Relaxed point defects in HfNbC (Pmn21)

Each is one defect in a periodic cell, named by the atoms that it adds and removes. Nearby atoms may have rearranged, and its site needn't be the most stable one. Unless it was free, the lattice is the bulk crystal's, which may come from another functional.

W in place of one Nb atom (C16Hf16Nb15W), relaxed in r2SCAN:
48
Lattice="6.4926 -5.2116 -5.3775 6.4926 5.2116 -5.3775 6.4926 5.2116 5.3775" pbc="T T T"
Hf 11.379 -0.113 -8.069
C 9.745 -1.346 -7.099
Nb 8.114 -2.452 -6.105
Nb 8.119 2.74 -6.125
Nb 11.371 2.722 -6.141
Nb 14.61 2.723 -6.141
Hf 9.75 0.146 -5.404
Hf 12.99 0.12 -5.376
C 8.094 -3.83 -4.387
C 8.12 1.354 -4.408
C 11.368 1.36 -4.402
C 14.613 1.36 -4.402
W 6.498 -2.744 -3.453
Nb 6.498 2.471 -3.428
Nb 9.742 2.473 -3.43
Nb 12.99 2.477 -3.436
Hf 4.871 -0.152 -2.727
Hf 8.125 -0.152 -2.728
Hf 11.368 -0.132 -2.705
Hf 8.109 5.098 -2.692
Hf 11.366 5.081 -2.712
Hf 14.615 5.081 -2.712
C 6.498 -1.391 -1.769
C 3.253 -1.348 -1.708
C 9.743 -1.347 -1.708
C 6.498 3.863 -1.713
C 9.743 3.866 -1.721
C 12.99 3.868 -1.724
Nb 4.871 2.742 -0.747
Nb 8.124 2.742 -0.747
Nb 11.374 2.76 -0.727
Nb 11.369 7.951 -0.748
Hf 3.234 0.148 -0.016
Hf 6.498 0.118 -0.045
Hf 9.761 0.149 -0.016
Hf 12.99 0.139 -0.014
Hf 12.99 5.338 -0.015
Hf 9.739 5.357 -0.026
C 4.878 1.348 0.96
C 8.118 1.348 0.96
C 11.395 1.382 0.991
C 11.369 6.566 0.969
Nb 3.257 2.482 1.945
Nb 6.498 2.473 1.935
Nb 9.739 2.482 1.945
Nb 9.746 7.685 1.948
Hf 8.12 5.08 2.672
C 6.498 3.861 3.661

W in place of one C atom (C15Hf16Nb16W), relaxed in r2SCAN:
48
Lattice="6.4926 -5.2116 -5.3775 6.4926 5.2116 -5.3775 6.4926 5.2116 5.3775" pbc="T T T"
Hf 11.415 -0.031 -8.127
W 12.99 2.601 -7.215
C 9.801 -1.246 -7.118
Nb 8.185 -2.473 -6.26
Nb 8.099 2.739 -6.085
Nb 11.089 2.858 -5.728
Nb 14.892 2.858 -5.728
Hf 12.99 0.246 -5.393
Hf 9.703 0.128 -5.339
C 8.147 -3.838 -4.547
C 8.085 1.342 -4.355
C 11.334 1.299 -4.289
Nb 6.498 -2.502 -4.087
Nb 6.498 2.503 -3.399
Nb 12.99 2.46 -3.359
Nb 9.682 2.456 -3.344
Hf 11.346 5.091 -2.755
Hf 14.635 5.091 -2.754
Hf 4.882 -0.161 -2.679
Hf 8.113 -0.162 -2.679
Hf 11.368 -0.193 -2.706
Hf 8.073 5.181 -2.749
C 12.99 3.909 -1.76
C 3.199 -1.346 -1.685
C 9.797 -1.346 -1.685
C 6.498 3.912 -1.695
C 9.687 3.966 -1.74
Nb 11.303 2.739 -0.882
Nb 4.891 2.833 -0.723
Nb 8.105 2.833 -0.723
Nb 11.389 7.951 -0.707
Hf 12.991 0.094 -0.077
Hf 3.257 0.236 -0.083
Hf 9.738 0.237 -0.083
Hf 12.99 5.42 -0.065
Hf 6.498 0.132 -0.041
Hf 9.785 5.34 0.039
C 11.341 1.373 0.831
C 4.873 1.404 0.96
C 8.123 1.404 0.96
C 11.403 6.554 1.022
C 8.154 6.511 1.088
Nb 6.498 2.455 1.943
Nb 3.212 2.502 1.957
Nb 9.783 2.502 1.957
Nb 9.806 7.668 2.033
Hf 8.12 5.019 2.671
C 6.498 3.821 3.645

La in place of one Hf atom (C16Hf15LaNb16), relaxed in r2SCAN:
48
Lattice="6.4926 -5.2116 -5.3775 6.4926 5.2116 -5.3775 6.4926 5.2116 5.3775" pbc="T T T"
La 12.99 0.007 -10.733
Hf 11.327 -0.057 -8.019
C 9.737 -1.333 -7.103
Nb 8.109 2.623 -6.216
Nb 8.147 -2.467 -6.111
Nb 11.356 2.739 -6.119
Nb 14.624 2.739 -6.119
Hf 6.498 0.085 -5.364
Hf 9.746 0.117 -5.369
Hf 12.99 0.144 -5.404
C 8.121 1.336 -4.405
C 11.364 1.367 -4.403
C 14.617 1.368 -4.403
C 8.207 -3.75 -4.315
Nb 9.72 2.506 -3.462
Nb 6.498 -2.678 -3.418
Nb 6.498 2.404 -3.415
Nb 12.99 2.471 -3.432
Hf 4.855 -0.129 -2.687
Hf 8.141 -0.129 -2.687
Hf 11.366 -0.133 -2.726
Hf 11.38 5.092 -2.693
Hf 14.6 5.093 -2.693
Hf 8.161 5.155 -2.641
C 6.498 3.886 -1.773
C 3.225 -1.339 -1.669
C 6.498 -1.343 -1.703
C 9.771 -1.339 -1.669
C 12.991 3.841 -1.713
C 9.751 3.878 -1.725
Nb 4.878 2.745 -0.784
Nb 8.117 2.745 -0.784
Nb 11.379 7.835 -0.838
Nb 11.341 2.745 -0.732
Hf 6.498 0.121 -0.029
Hf 3.264 0.154 0.013
Hf 9.732 0.154 0.013
Hf 9.742 5.328 0.009
C 4.87 1.343 0.941
C 8.125 1.342 0.941
C 11.368 6.548 0.973
C 11.281 1.461 1.063
Nb 6.498 2.459 1.813
Nb 3.314 2.546 1.93
Nb 9.682 2.546 1.93
Nb 9.769 7.718 1.915
Hf 8.122 5.079 2.652
C 6.498 3.715 3.495

La in place of one Nb atom (C16Hf16LaNb15), relaxed in r2SCAN:
48
Lattice="6.4926 -5.2116 -5.3775 6.4926 5.2116 -5.3775 6.4926 5.2116 5.3775" pbc="T T T"
Hf 11.345 -0.106 -8.091
C 9.768 -1.357 -7.104
Nb 8.207 -2.576 -6.235
Nb 8.136 2.717 -6.15
Nb 11.366 2.724 -6.128
Nb 14.604 2.724 -6.128
Hf 12.985 0.131 -5.384
Hf 9.707 0.073 -5.348
C 11.355 1.334 -4.418
C 14.615 1.334 -4.418
C 8.118 1.387 -4.391
La 6.493 -2.482 -3.605
Nb 9.751 2.505 -3.487
Nb 6.493 2.559 -3.488
Nb 12.985 2.473 -3.424
Hf 11.35 -0.132 -2.704
Hf 8.132 5.106 -2.713
Hf 11.371 5.081 -2.655
Hf 14.6 5.081 -2.655
Hf 4.882 0.014 -2.59
Hf 8.103 0.014 -2.59
C 3.274 -1.373 -1.769
C 9.711 -1.373 -1.769
C 6.493 3.879 -1.724
C 9.71 3.855 -1.727
C 12.985 3.798 -1.61
C 6.493 -1.227 -1.536
Nb 11.271 2.636 -0.858
Nb 4.894 2.72 -0.769
Nb 8.091 2.72 -0.769
Nb 11.342 7.929 -0.773
Hf 12.985 5.462 -0.051
Hf 3.325 0.032 0.011
Hf 9.66 0.032 0.011
Hf 12.985 0.061 -0.022
Hf 9.771 5.285 0.029
Hf 6.493 0.135 0.137
C 1.732 1.239 0.843
C 11.253 1.239 0.843
C 4.867 1.354 1.005
C 8.118 1.354 1.005
C 11.36 6.598 0.986
Nb 3.28 2.462 1.896
Nb 9.706 2.462 1.896
Nb 9.726 7.717 1.891
Nb 6.493 2.484 1.953
Hf 8.127 5.08 2.674
C 6.493 3.856 3.647

La in place of one C atom (C15Hf16LaNb16), relaxed in r2SCAN:
48
Lattice="6.4926 -5.2116 -5.3775 6.4926 5.2116 -5.3775 6.4926 5.2116 5.3775" pbc="T T T"
Hf 11.323 -0.16 -8.092
La 12.99 2.303 -7.581
C 9.778 -1.299 -7.074
Nb 8.249 -2.585 -6.311
Nb 8.132 2.787 -6.08
Nb 11.18 2.781 -5.868
Nb 14.801 2.78 -5.869
Hf 6.498 -5.034 -5.367
Hf 9.69 0.092 -5.315
Hf 12.99 0.124 -5.275
Nb 6.497 -2.036 -4.484
C 8.094 -3.771 -4.389
C 8.103 1.413 -4.361
C 11.344 1.29 -4.312
Nb 9.719 2.494 -3.416
Nb 12.991 2.481 -3.363
Nb 6.498 2.555 -3.398
Hf 4.881 -0.055 -2.665
Hf 8.115 -0.055 -2.666
Hf 11.357 -0.145 -2.653
Hf 8.165 5.052 -2.714
Hf 11.374 5.072 -2.722
Hf 14.607 5.073 -2.722
C 3.252 -1.32 -1.718
C 9.744 -1.321 -1.718
C 6.498 3.921 -1.669
C 9.71 3.912 -1.697
C 12.99 3.834 -1.585
Nb 11.239 2.626 -0.934
Nb 4.9 2.768 -0.71
Nb 8.096 2.768 -0.71
Nb 11.356 7.999 -0.702
Hf 12.99 5.632 -0.131
Hf 6.498 0.102 0.024
Hf 3.258 0.154 0
Hf 9.738 0.155 -0.001
Hf 9.798 5.304 0.063
C 4.878 1.379 0.995
C 8.118 1.38 0.995
C 11.394 1.441 0.988
C 11.385 6.625 1.017
C 8.144 6.501 1.065
Nb 3.226 2.52 1.921
Nb 9.77 2.52 1.921
Nb 6.498 2.46 1.986
Nb 9.769 7.706 1.962
Hf 8.132 5.067 2.725
C 6.498 3.87 3.693

Sc in place of one Hf atom (C16Hf15Nb16Sc), relaxed in r2SCAN:
48
Lattice="6.4926 -5.2116 -5.3775 6.4926 5.2116 -5.3775 6.4926 5.2116 5.3775" pbc="T T T"
Hf 11.355 -0.14 -8.105
C 9.74 -1.349 -7.097
Nb 8.12 -2.457 -6.107
Nb 8.107 2.744 -6.119
Nb 11.36 2.748 -6.117
Nb 14.61 2.748 -6.117
Hf 9.74 0.145 -5.408
Hf 12.985 0.153 -5.421
C 8.127 -3.849 -4.41
C 8.117 1.345 -4.407
C 11.361 1.353 -4.41
C 14.609 1.353 -4.41
Nb 6.493 -2.761 -3.434
Nb 6.493 2.43 -3.404
Nb 9.735 2.464 -3.428
Nb 12.985 2.462 -3.429
Hf 4.865 -0.154 -2.723
Hf 8.12 -0.154 -2.723
Hf 11.369 -0.148 -2.724
Hf 8.122 5.072 -2.727
Hf 11.361 5.066 -2.719
Hf 14.609 5.066 -2.719
C 6.493 -1.356 -1.724
C 3.237 -1.347 -1.709
C 9.748 -1.347 -1.709
C 6.493 3.862 -1.738
C 9.738 3.862 -1.72
C 12.985 3.854 -1.724
Nb 4.87 2.755 -0.737
Nb 8.115 2.755 -0.737
Nb 11.358 2.754 -0.73
Nb 11.37 7.955 -0.741
Hf 6.493 0.148 -0.04
Sc 12.985 0.141 -0.034
Hf 3.249 0.153 -0.028
Hf 9.736 0.153 -0.028
Hf 9.738 5.356 -0.031
Hf 12.985 5.357 -0.035
C 4.873 1.353 0.967
C 8.113 1.353 0.967
C 11.351 1.362 0.968
C 11.361 6.557 0.971
Nb 6.493 2.461 1.941
Nb 9.743 7.675 1.95
Nb 3.26 2.47 1.958
Nb 9.725 2.47 1.958
Hf 8.108 5.063 2.654
C 6.493 3.855 3.662

Sc in place of one Nb atom (C16Hf16Nb15Sc), relaxed in r2SCAN:
48
Lattice="6.4926 -5.2116 -5.3775 6.4926 5.2116 -5.3775 6.4926 5.2116 5.3775" pbc="T T T"
Hf 11.347 -0.163 -8.128
C 9.741 -1.357 -7.092
Nb 8.131 -2.471 -6.115
Nb 8.119 2.766 -6.105
Nb 11.371 2.768 -6.096
Nb 14.599 2.768 -6.096
Hf 9.731 0.146 -5.411
Hf 12.985 0.158 -5.422
C 11.36 1.345 -4.411
C 14.61 1.345 -4.411
C 8.119 1.363 -4.406
Sc 6.493 -2.748 -3.405
Nb 6.493 2.466 -3.425
Nb 9.742 2.457 -3.423
Nb 12.985 2.451 -3.407
Hf 8.13 5.048 -2.751
Hf 11.358 -0.153 -2.732
Hf 4.878 -0.136 -2.712
Hf 8.107 -0.136 -2.712
Hf 11.363 5.054 -2.723
Hf 14.607 5.054 -2.723
C 3.25 -1.361 -1.737
C 9.735 -1.361 -1.737
C 6.493 -1.321 -1.687
C 6.493 3.867 -1.727
C 9.737 3.854 -1.715
C 12.985 3.851 -1.697
Nb 11.347 2.741 -0.737
Nb 4.875 2.756 -0.734
Nb 8.11 2.756 -0.734
Nb 11.358 7.978 -0.727
Hf 3.28 0.136 -0.05
Hf 9.705 0.136 -0.05
Hf 12.985 5.407 -0.065
Hf 6.493 0.166 -0.01
Hf 12.985 0.166 -0.045
Hf 9.747 5.358 -0.034
C 1.659 1.322 0.943
C 11.326 1.322 0.943
C 4.874 1.355 0.978
C 8.111 1.355 0.978
C 11.359 6.575 0.972
Nb 3.259 2.444 1.952
Nb 9.726 2.444 1.952
Nb 6.493 2.457 1.967
Nb 9.735 7.668 1.954
Hf 8.12 5.059 2.646
C 6.493 3.866 3.657

Sc in place of one C atom (C15Hf16Nb16Sc), relaxed in r2SCAN:
48
Lattice="6.4926 -5.2116 -5.3775 6.4926 5.2116 -5.3775 6.4926 5.2116 5.3775" pbc="T T T"
Hf 11.404 -0.037 -8.085
C 9.775 -1.272 -7.113
Sc 12.99 2.639 -7.077
Nb 8.131 -2.488 -6.256
Nb 8.098 2.727 -6.114
Nb 10.984 2.81 -5.82
Nb 14.996 2.809 -5.82
Hf 9.706 0.106 -5.338
Hf 12.99 0.16 -5.332
C 8.15 -3.837 -4.491
C 8.077 1.343 -4.371
C 11.332 1.317 -4.304
Nb 6.498 -2.54 -3.998
Nb 12.991 2.525 -3.489
Nb 6.498 2.518 -3.413
Nb 9.678 2.472 -3.383
Hf 4.86 -0.131 -2.682
Hf 8.136 -0.131 -2.682
Hf 11.386 -0.136 -2.675
Hf 11.353 5.113 -2.734
Hf 14.628 5.113 -2.734
Hf 8.084 5.174 -2.708
C 12.99 3.901 -1.805
C 3.168 -1.312 -1.727
C 9.828 -1.312 -1.727
C 6.498 3.904 -1.685
C 9.714 3.94 -1.735
Nb 11.357 2.724 -0.879
Nb 4.879 2.802 -0.743
Nb 8.117 2.803 -0.742
Nb 11.39 7.939 -0.736
Hf 3.241 0.208 -0.054
Hf 9.755 0.208 -0.054
Hf 6.498 0.126 -0.015
Hf 12.991 0.096 -0.022
Hf 9.781 5.319 0.04
Hf 12.99 5.385 -0.048
C 11.339 1.374 0.887
C 4.87 1.4 0.952
C 8.126 1.4 0.951
C 11.411 6.554 1.007
C 8.155 6.528 1.073
Nb 3.217 2.519 1.931
Nb 6.498 2.488 1.926
Nb 9.779 2.519 1.931
Nb 9.81 7.684 1.994
Hf 8.102 5.076 2.702
C 6.498 3.842 3.658

Co in place of one Hf atom (C16CoHf15Nb16, net moment 1.8 μB), relaxed in r2SCAN:
48
Lattice="6.4926 -5.2116 -5.3775 6.4926 5.2116 -5.3775 6.4926 5.2116 5.3775" pbc="T T T"
Hf 11.372 -0.173 -8.161
C 9.742 -1.358 -7.097
Nb 8.097 -2.492 -6.152
Nb 11.365 2.725 -6.153
Nb 14.605 2.725 -6.153
Nb 8.091 2.793 -6.067
Hf 9.744 0.132 -5.402
Hf 12.985 0.132 -5.414
Co 6.493 -5.066 -5.316
C 8.074 -3.893 -4.485
C 8.126 1.329 -4.404
C 11.361 1.346 -4.425
C 14.609 1.346 -4.425
Nb 6.493 -2.792 -3.51
Nb 12.985 2.512 -3.508
Nb 6.493 2.406 -3.392
Nb 9.743 2.465 -3.433
Hf 8.106 5.038 -2.783
Hf 4.867 -0.156 -2.709
Hf 8.118 -0.156 -2.709
Hf 11.348 5.086 -2.704
Hf 14.623 5.086 -2.704
Hf 11.403 -0.075 -2.648
C 12.985 3.855 -1.762
C 6.493 -1.379 -1.744
C 3.216 -1.343 -1.712
C 9.769 -1.343 -1.712
C 6.493 3.853 -1.746
C 9.736 3.854 -1.719
Nb 11.38 2.72 -0.774
Nb 4.864 2.74 -0.745
Nb 8.121 2.74 -0.745
Nb 11.387 8.005 -0.69
Hf 3.275 0.138 -0.019
Hf 6.493 0.144 -0.031
Hf 9.71 0.138 -0.019
Hf 9.734 5.343 -0.024
Hf 12.985 5.34 -0.031
C 11.404 1.319 0.893
C 4.89 1.374 0.989
C 8.095 1.374 0.989
C 11.352 6.541 0.974
Nb 9.735 7.676 1.944
Nb 3.257 2.468 1.96
Nb 6.493 2.517 1.972
Nb 9.728 2.468 1.96
Hf 8.074 5.137 2.729
C 6.493 3.961 3.813

Co in place of one Nb atom (C16CoHf16Nb15, net moment 1.5 μB), relaxed in r2SCAN:
48
Lattice="6.4926 -5.2116 -5.3775 6.4926 5.2116 -5.3775 6.4926 5.2116 5.3775" pbc="T T T"
Hf 11.376 -0.094 -8.065
C 9.748 -1.352 -7.091
Nb 11.406 2.688 -6.177
Nb 14.574 2.688 -6.177
Nb 8.128 -2.441 -6.081
Nb 8.116 2.764 -6.119
Hf 6.498 -5.004 -5.361
Hf 9.748 0.147 -5.4
Hf 12.99 0.09 -5.341
C 8.105 -3.8 -4.366
C 8.125 1.375 -4.405
C 11.368 1.363 -4.396
C 14.612 1.363 -4.396
Co 6.498 -2.82 -3.396
Nb 6.498 2.483 -3.427
Nb 9.743 2.48 -3.436
Nb 12.99 2.488 -3.438
Hf 4.886 -0.173 -2.75
Hf 8.109 -0.173 -2.75
Hf 11.363 -0.115 -2.687
Hf 8.112 5.117 -2.688
Hf 11.366 5.075 -2.713
Hf 14.615 5.075 -2.713
C 6.498 -1.448 -1.833
C 3.268 -1.36 -1.728
C 9.728 -1.36 -1.728
C 6.498 3.872 -1.708
C 9.74 3.86 -1.714
C 12.99 3.863 -1.69
Nb 4.873 2.731 -0.757
Nb 8.123 2.731 -0.757
Nb 11.36 2.771 -0.704
Nb 11.372 7.975 -0.742
Hf 12.99 5.421 -0.077
Hf 3.262 0.124 -0.024
Hf 6.498 0.089 -0.042
Hf 9.733 0.124 -0.024
Hf 9.74 5.358 -0.022
C 4.896 1.335 0.955
C 8.099 1.335 0.956
C 11.383 1.411 1.012
C 11.363 6.587 0.973
Nb 3.285 2.472 1.93
Nb 6.498 2.471 1.942
Nb 9.711 2.472 1.93
Nb 9.746 7.692 1.941
Hf 8.125 5.096 2.691
C 6.498 3.89 3.676

Co in place of one C atom (C15CoHf16Nb16), relaxed in r2SCAN:
48
Lattice="6.4926 -5.2116 -5.3775 6.4926 5.2116 -5.3775 6.4926 5.2116 5.3775" pbc="T T T"
Hf 11.361 -0.1 -8.083
C 9.746 -1.323 -7.111
Co 12.985 3.343 -6.93
Nb 8.114 -2.491 -6.195
Nb 8.077 2.725 -6.129
Nb 11.05 2.679 -6.036
Nb 14.921 2.679 -6.036
Hf 9.728 0.096 -5.36
Hf 12.985 0.195 -5.405
C 8.144 -3.836 -4.425
C 8.094 1.343 -4.398
C 11.347 1.348 -4.364
C 14.623 1.348 -4.364
Nb 6.493 -2.692 -3.681
Nb 12.985 2.529 -3.499
Nb 6.493 2.479 -3.426
Nb 9.697 2.472 -3.42
Hf 4.841 -0.108 -2.682
Hf 8.144 -0.108 -2.682
Hf 11.388 -0.112 -2.689
Hf 8.116 5.112 -2.706
Hf 11.362 5.119 -2.694
Hf 14.609 5.119 -2.694
C 12.985 3.871 -1.755
C 3.163 -1.324 -1.739
C 9.822 -1.324 -1.739
C 6.493 3.898 -1.715
C 9.732 3.888 -1.733
Nb 11.364 2.72 -0.818
Nb 4.878 2.758 -0.761
Nb 8.107 2.758 -0.761
Nb 11.401 7.937 -0.751
Hf 6.493 0.131 0.009
Hf 12.985 0.116 -0.025
Hf 3.233 0.151 -0.03
Hf 9.752 0.151 -0.03
Hf 9.75 5.307 0.017
Hf 12.985 5.331 -0.004
C 4.863 1.369 0.954
C 8.122 1.369 0.954
C 11.333 1.376 0.953
C 11.384 6.554 0.98
Nb 3.265 2.521 1.892
Nb 6.493 2.491 1.916
Nb 9.72 2.521 1.892
Nb 9.781 7.684 1.958
Hf 8.09 5.099 2.689
C 6.493 3.854 3.649

Mn in place of one Hf atom (C16Hf15MnNb16, net moment 2.7 μB), relaxed in r2SCAN:
48
Lattice="6.4926 -5.2116 -5.3775 6.4926 5.2116 -5.3775 6.4926 5.2116 5.3775" pbc="T T T"
Hf 11.361 -0.153 -8.125
C 9.74 -1.356 -7.095
Nb 8.104 -2.488 -6.143
Nb 11.364 2.728 -6.144
Nb 14.607 2.728 -6.144
Nb 8.099 2.769 -6.093
Mn 6.493 -5.067 -5.367
Hf 9.741 0.132 -5.397
Hf 12.985 0.131 -5.404
C 8.081 -3.882 -4.463
C 8.121 1.337 -4.406
C 11.36 1.349 -4.419
C 14.611 1.349 -4.419
Nb 6.493 -2.775 -3.489
Nb 12.985 2.502 -3.488
Nb 6.493 2.434 -3.409
Nb 9.739 2.468 -3.434
Hf 4.867 -0.149 -2.708
Hf 8.118 -0.149 -2.708
Hf 11.39 -0.098 -2.674
Hf 8.116 5.058 -2.747
Hf 11.351 5.082 -2.707
Hf 14.619 5.082 -2.707
C 6.493 -1.371 -1.736
C 3.226 -1.348 -1.715
C 9.76 -1.348 -1.715
C 6.493 3.861 -1.74
C 9.738 3.856 -1.717
C 12.985 3.855 -1.75
Nb 11.374 2.723 -0.766
Nb 4.867 2.739 -0.746
Nb 8.118 2.739 -0.746
Nb 11.379 7.981 -0.716
Hf 3.254 0.135 -0.019
Hf 6.493 0.141 -0.028
Hf 9.731 0.135 -0.019
Hf 9.737 5.343 -0.02
Hf 12.985 5.342 -0.029
C 11.397 1.33 0.915
C 4.882 1.365 0.98
C 8.103 1.365 0.98
C 11.356 6.548 0.972
Nb 9.739 7.68 1.944
Nb 3.252 2.47 1.95
Nb 6.493 2.506 1.967
Nb 9.733 2.47 1.95
Hf 8.087 5.114 2.704
C 6.493 3.932 3.78

Mn in place of one Nb atom (C16Hf16MnNb15, net moment 2.2 μB), relaxed in r2SCAN:
48
Lattice="6.4926 -5.2116 -5.3775 6.4926 5.2116 -5.3775 6.4926 5.2116 5.3775" pbc="T T T"
Hf 11.362 -0.119 -8.079
C 9.741 -1.356 -7.093
Nb 11.39 2.709 -6.154
Nb 14.58 2.709 -6.154
Nb 8.125 -2.456 -6.104
Nb 8.114 2.754 -6.121
Hf 9.74 0.141 -5.401
Hf 12.985 0.109 -5.366
C 8.1 -3.828 -4.386
C 8.118 1.365 -4.406
C 11.361 1.357 -4.401
C 14.609 1.357 -4.401
Mn 6.493 -2.765 -3.431
Nb 6.493 2.474 -3.427
Nb 9.737 2.473 -3.437
Nb 12.985 2.475 -3.434
Hf 4.877 -0.161 -2.735
Hf 8.108 -0.161 -2.735
Hf 11.357 -0.129 -2.7
Hf 8.116 5.093 -2.701
Hf 11.36 5.071 -2.717
Hf 14.611 5.071 -2.717
C 6.493 -1.41 -1.788
C 3.259 -1.358 -1.727
C 9.727 -1.358 -1.727
C 6.493 3.868 -1.714
C 9.737 3.855 -1.716
C 12.985 3.854 -1.697
Nb 4.869 2.734 -0.748
Nb 8.116 2.734 -0.748
Nb 11.352 2.756 -0.726
Nb 11.364 7.966 -0.743
Hf 12.985 5.401 -0.067
Hf 3.253 0.128 -0.026
Hf 6.493 0.111 -0.036
Hf 9.733 0.128 -0.026
Hf 12.985 0.181 -0.003
Hf 9.738 5.352 -0.023
C 4.88 1.341 0.962
C 8.105 1.341 0.962
C 11.378 1.384 0.992
C 11.36 6.577 0.972
Nb 3.254 2.468 1.935
Nb 6.493 2.463 1.945
Nb 9.731 2.468 1.935
Nb 9.741 7.685 1.94
Hf 8.12 5.083 2.677
C 6.493 3.875 3.666

Mn in place of one C atom (C15Hf16MnNb16), relaxed in r2SCAN:
48
Lattice="6.4926 -5.2116 -5.3775 6.4926 5.2116 -5.3775 6.4926 5.2116 5.3775" pbc="T T T"
Hf 11.363 -0.05 -8.058
C 9.754 -1.312 -7.106
Mn 12.985 3.149 -6.879
Nb 8.118 -2.496 -6.217
Nb 8.079 2.711 -6.142
Nb 11.012 2.669 -6.043
Nb 14.959 2.669 -6.043
Hf 6.493 0.121 -5.379
Hf 12.985 0.237 -5.414
Hf 9.714 0.085 -5.337
C 8.143 -3.837 -4.441
C 8.087 1.342 -4.378
C 11.33 1.358 -4.351
C 14.641 1.358 -4.351
Nb 6.493 -2.677 -3.739
Nb 12.985 2.553 -3.519
Nb 6.493 2.503 -3.434
Nb 9.685 2.486 -3.416
Hf 4.878 -0.138 -2.656
Hf 8.108 -0.138 -2.656
Hf 11.398 -0.1 -2.683
Hf 11.353 5.132 -2.687
Hf 14.617 5.132 -2.687
Hf 8.115 5.161 -2.68
C 3.152 -1.312 -1.764
C 9.833 -1.312 -1.764
C 12.985 3.87 -1.76
C 6.493 3.919 -1.713
C 9.724 3.899 -1.728
Nb 11.36 2.715 -0.839
Nb 4.885 2.764 -0.764
Nb 8.1 2.764 -0.764
Nb 11.399 7.923 -0.764
Hf 6.493 0.09 0.03
Hf 12.985 0.093 -0.011
Hf 3.23 0.152 -0.032
Hf 9.756 0.152 -0.032
Hf 9.764 5.297 0.04
C 4.867 1.37 0.949
C 8.118 1.37 0.949
C 11.335 1.374 0.936
C 11.39 6.554 0.999
Nb 3.266 2.523 1.869
Nb 6.493 2.496 1.904
Nb 9.719 2.523 1.869
Nb 9.793 7.698 1.962
Hf 8.08 5.111 2.694
C 6.493 3.858 3.645
